Relaxed crystal structures

EuAu2Al2 (P4/nmm), relaxed in r2SCAN:
{"group": "P4/nmm", "origin": 2, "cell": {"a": 4.431, "c": 10.472}, "sites": [["Eu", "2c", 0.25, 0.25, 0.2489], ["Au", "2a", 0.75, 0.25, 0], ["Au", "2c", 0.25, 0.25, 0.6304], ["Al", "2b", 0.75, 0.25, 0.5], ["Al", "2c", 0.25, 0.25, 0.8722]]}

SrAu2Al2 (P4/nmm), relaxed in PBE:
{"group": "P4/nmm", "origin": 2, "cell": {"a": 4.538, "c": 10.555}, "sites": [["Sr", "2c", 0.25, 0.25, 0.2485], ["Au", "2a", 0.75, 0.25, 0], ["Au", "2c", 0.25, 0.25, 0.6291], ["Al", "2b", 0.75, 0.25, 0.5], ["Al", "2c", 0.25, 0.25, 0.8761]]}

SrAu3Ge (P4/nmm), relaxed in r2SCAN:
{"group": "P4/nmm", "origin": 2, "cell": {"a": 6.306, "c": 5.569}, "sites": [["Sr", "2a", 0.75, 0.25, 0], ["Au", "4e", 0, 0, 0.5], ["Au", "2c", 0.25, 0.25, 0.1756], ["Ge", "2c", 0.25, 0.25, 0.7309]]}

CaAu3Ge (P4/nmm), relaxed in r2SCAN:
{"group": "P4/nmm", "origin": 2, "cell": {"a": 6.017, "c": 5.771}, "sites": [["Ca", "2a", 0.75, 0.25, 0], ["Au", "4e", 0, 0, 0.5], ["Au", "2c", 0.25, 0.25, 0.1725], ["Ge", "2c", 0.25, 0.25, 0.7494]]}

CaPt2AuGe (P4/nmm), relaxed in PBE:
{"group": "P4/nmm", "origin": 2, "cell": {"a": 5.824, "c": 5.765}, "sites": [["Ca", "2a", 0.75, 0.25, 0], ["Pt", "4e", 0, 0, 0.5], ["Au", "2c", 0.25, 0.25, 0.1674], ["Ge", "2c", 0.25, 0.25, 0.743]]}

CaPt2AuSi (P4/nmm), relaxed in r2SCAN:
{"group": "P4/nmm", "origin": 2, "cell": {"a": 5.774, "c": 5.533}, "sites": [["Ca", "2a", 0.75, 0.25, 0], ["Pt", "4e", 0, 0, 0.5], ["Au", "2c", 0.25, 0.25, 0.1511], ["Si", "2c", 0.25, 0.25, 0.7279]]}

CaPtAu2Si (P4/nmm), relaxed in r2SCAN:
{"group": "P4/nmm", "origin": 2, "cell": {"a": 6.38, "c": 4.901}, "sites": [["Ca", "2a", 0.75, 0.25, 0], ["Au", "4e", 0, 0, 0.5], ["Pt", "2c", 0.25, 0.25, 0.1743], ["Si", "2c", 0.25, 0.25, 0.7174]]}

CaPd2AuGe (P4/nmm), relaxed in r2SCAN:
{"group": "P4/nmm", "origin": 2, "cell": {"a": 5.793, "c": 5.71}, "sites": [["Ca", "2a", 0.75, 0.25, 0], ["Pd", "4e", 0, 0, 0.5], ["Au", "2c", 0.25, 0.25, 0.1718], ["Ge", "2c", 0.25, 0.25, 0.7415]]}

CaPd2AuAs (P4/nmm), relaxed in r2SCAN:
{"group": "P4/nmm", "origin": 2, "cell": {"a": 5.773, "c": 5.774}, "sites": [["Ca", "2a", 0.75, 0.25, 0], ["Pd", "4e", 0, 0, 0.5], ["Au", "2c", 0.25, 0.25, 0.174], ["As", "2c", 0.25, 0.25, 0.744]]}

CaPd2AuSb (P4/nmm), relaxed in r2SCAN:
{"group": "P4/nmm", "origin": 2, "cell": {"a": 5.889, "c": 6.072}, "sites": [["Ca", "2a", 0.75, 0.25, 0], ["Pd", "4e", 0, 0, 0.5], ["Au", "2c", 0.25, 0.25, 0.195], ["Sb", "2c", 0.25, 0.25, 0.76]]}

CaPd2AuBi (P4/nmm), relaxed in r2SCAN:
{"group": "P4/nmm", "origin": 2, "cell": {"a": 5.887, "c": 6.321}, "sites": [["Ca", "2a", 0.75, 0.25, 0], ["Pd", "4e", 0, 0, 0.5], ["Au", "2c", 0.25, 0.25, 0.2069], ["Bi", "2c", 0.25, 0.25, 0.7691]]}

BaPd2AuSb (P4/nmm), relaxed in r2SCAN:
{"group": "P4/nmm", "origin": 2, "cell": {"a": 6.533, "c": 5.628}, "sites": [["Ba", "2a", 0.75, 0.25, 0], ["Pd", "4e", 0, 0, 0.5], ["Au", "2c", 0.25, 0.25, 0.2042], ["Sb", "2c", 0.25, 0.25, 0.7272]]}

SrPd2AuSb (P4/nmm), relaxed in PBE:
{"group": "P4/nmm", "origin": 2, "cell": {"a": 6.219, "c": 5.929}, "sites": [["Sr", "2a", 0.75, 0.25, 0], ["Pd", "4e", 0, 0, 0.5], ["Au", "2c", 0.25, 0.25, 0.1977], ["Sb", "2c", 0.25, 0.25, 0.7456]]}

NaPd2AuSb (P4/nmm), relaxed in PBE:
{"group": "P4/nmm", "origin": 2, "cell": {"a": 5.837, "c": 6.197}, "sites": [["Na", "2a", 0.75, 0.25, 0], ["Pd", "4e", 0, 0, 0.5], ["Au", "2c", 0.25, 0.25, 0.1893], ["Sb", "2c", 0.25, 0.25, 0.7627]]}

EuPd2AuSb (P4/nmm), relaxed in r2SCAN:
{"group": "P4/nmm", "origin": 2, "cell": {"a": 6.012, "c": 6.015}, "sites": [["Eu", "2a", 0.75, 0.25, 0], ["Pd", "4e", 0, 0, 0.5], ["Au", "2c", 0.25, 0.25, 0.1981], ["Sb", "2c", 0.25, 0.25, 0.7547]]}

SrPd2AuSb (P4/nmm), relaxed in r2SCAN:
{"group": "P4/nmm", "origin": 2, "cell": {"a": 6.167, "c": 5.887}, "sites": [["Sr", "2a", 0.75, 0.25, 0], ["Pd", "4e", 0, 0, 0.5], ["Au", "2c", 0.25, 0.25, 0.1991], ["Sb", "2c", 0.25, 0.25, 0.7471]]}
